Relaxed surfaces of Hf2Si3S (Cmcm)

Miller indices refer to the conventional cell with roughly a = 3.6 Å, b = 30.6 Å, c = 3.6 Å. A slab's termination, or an adsorbate's site, needn't be the most stable one. Unless it was free, the lattice is the bulk crystal's, which may come from another functional.

A (010) slab (4 Hf, 2 S and 6 Si atoms), relaxed in RPBE:
12
Lattice="3.6285 0 0 0 3.6287 0 0 0 28.5258" pbc="T T F"
S 0.907 0 7.401
Hf 2.721 1.814 8.398
Si 2.721 0 10.524
Si 0.907 1.814 10.528
Hf 0.907 0 12.675
Si 2.721 1.814 13.47
Si 0.907 1.814 15.056
Hf 2.721 0 15.851
Si 0.907 0 18.002
Si 2.721 1.814 17.998
Hf 0.907 1.814 20.128
S 2.721 0 21.125

A (010) slab with O added as an adsorbate (16 Hf, 1 O, 8 S and 24 Si atoms), relaxed in RPBE with the first 24 atoms held:
49
Lattice="7.257 0 0 0 7.2575 0 0 0 28.5258" pbc="T T F"
S 0.907 0 6.151
S 4.536 0 6.151
S 0.907 3.629 6.151
S 4.536 3.629 6.151
Hf 2.721 1.814 7.148
Hf 6.35 1.814 7.148
Hf 2.721 5.443 7.148
Hf 6.35 5.443 7.148
Si 2.721 0 9.274
Si 6.35 0 9.274
Si 0.907 1.814 9.278
Si 4.536 1.814 9.278
Si 2.721 3.629 9.274
Si 6.35 3.629 9.274
Si 0.907 5.443 9.278
Si 4.536 5.443 9.278
Hf 0.907 0 11.425
Hf 4.536 0 11.425
Hf 0.907 3.629 11.425
Hf 4.536 3.629 11.425
Si 2.721 1.814 12.22
Si 6.35 1.814 12.22
Si 2.721 5.443 12.22
Si 6.35 5.443 12.22
Si 0.912 1.814 13.804
Si 4.531 1.814 13.804
Si 0.908 5.443 13.804
Si 4.535 5.443 13.804
Hf 6.35 0.001 14.603
Hf 2.721 3.636 14.613
Hf 6.35 3.628 14.603
Hf 2.721 7.25 14.613
Si 2.721 1.814 16.703
Si 6.35 1.814 16.709
Si 6.35 5.443 16.719
Si 0.917 0.005 16.775
Si 4.525 0.005 16.775
Si 0.917 3.623 16.775
Si 4.525 3.623 16.775
Si 2.721 5.443 16.798
Hf 0.921 1.814 18.906
Hf 4.522 1.814 18.906
Hf 0.833 5.443 18.898
Hf 4.61 5.443 18.898
O 2.721 1.814 19.816
S 6.35 0.041 19.892
S 6.35 3.588 19.892
S 2.721 4.385 20.405
S 2.721 6.502 20.405

A (010) slab with O added as an adsorbate (16 Hf, 1 O, 8 S and 24 Si atoms), relaxed in RPBE with the first 24 atoms held:
49
Lattice="7.257 0 0 0 7.2575 0 0 0 28.5258" pbc="T T F"
S 0.907 0 6.151
S 4.536 0 6.151
S 0.907 3.629 6.151
S 4.536 3.629 6.151
Hf 2.721 1.814 7.148
Hf 6.35 1.814 7.148
Hf 2.721 5.443 7.148
Hf 6.35 5.443 7.148
Si 2.721 0 9.274
Si 6.35 0 9.274
Si 0.907 1.814 9.278
Si 4.536 1.814 9.278
Si 2.721 3.629 9.274
Si 6.35 3.629 9.274
Si 0.907 5.443 9.278
Si 4.536 5.443 9.278
Hf 0.907 0 11.425
Hf 4.536 0 11.425
Hf 0.907 3.629 11.425
Hf 4.536 3.629 11.425
Si 2.721 1.814 12.22
Si 6.35 1.814 12.22
Si 2.721 5.443 12.22
Si 6.35 5.443 12.22
Si 0.907 1.814 13.801
Si 4.536 1.814 13.818
Si 0.907 5.443 13.816
Si 4.536 5.443 13.818
Hf 2.713 0.008 14.607
Hf 6.358 0.008 14.607
Hf 2.713 3.621 14.607
Hf 6.358 3.621 14.607
Si 4.536 0.003 16.736
Si 4.536 3.625 16.736
Si 2.718 5.443 16.729
Si 6.353 5.443 16.729
Si 0.907 0.016 16.796
Si 2.707 1.814 16.784
Si 6.364 1.814 16.784
Si 0.907 3.612 16.796
Hf 4.536 1.814 18.902
Hf 0.907 5.443 18.898
Hf 4.536 5.443 18.907
Hf 0.907 1.814 19.942
S 2.811 3.718 19.889
S 6.26 3.718 19.889
S 2.811 7.168 19.889
S 6.26 7.168 19.889
O 0.907 1.814 21.702

A (010) slab (16 Hf, 8 S and 24 Si atoms), relaxed in RPBE with the first 24 atoms held:
48
Lattice="7.257 0 0 0 7.2575 0 0 0 28.5258" pbc="T T F"
S 0.907 0 6.151
S 4.536 0 6.151
S 0.907 3.629 6.151
S 4.536 3.629 6.151
Hf 2.721 1.814 7.148
Hf 6.35 1.814 7.148
Hf 2.721 5.443 7.148
Hf 6.35 5.443 7.148
Si 2.721 0 9.274
Si 6.35 0 9.274
Si 0.907 1.814 9.278
Si 4.536 1.814 9.278
Si 2.721 3.629 9.274
Si 6.35 3.629 9.274
Si 0.907 5.443 9.278
Si 4.536 5.443 9.278
Hf 0.907 0 11.425
Hf 4.536 0 11.425
Hf 0.907 3.629 11.425
Hf 4.536 3.629 11.425
Si 2.721 1.814 12.22
Si 6.35 1.814 12.22
Si 2.721 5.443 12.22
Si 6.35 5.443 12.22
Si 0.907 1.814 13.807
Si 4.536 1.814 13.807
Si 0.907 5.443 13.807
Si 4.536 5.443 13.807
Hf 2.721 0 14.611
Hf 6.35 0 14.611
Hf 2.721 3.629 14.611
Hf 6.35 3.628 14.611
Si 0.907 0 16.763
Si 4.536 0 16.763
Si 2.721 1.814 16.759
Si 6.35 1.814 16.758
Si 0.907 3.629 16.763
Si 4.536 3.629 16.763
Si 2.721 5.443 16.758
Si 6.35 5.443 16.758
Hf 0.907 1.814 18.888
Hf 4.536 1.814 18.888
Hf 0.907 5.443 18.888
Hf 4.535 5.443 18.888
S 2.721 0 19.886
S 2.721 3.628 19.886
S 6.35 3.63 19.885
S 6.35 7.257 19.885
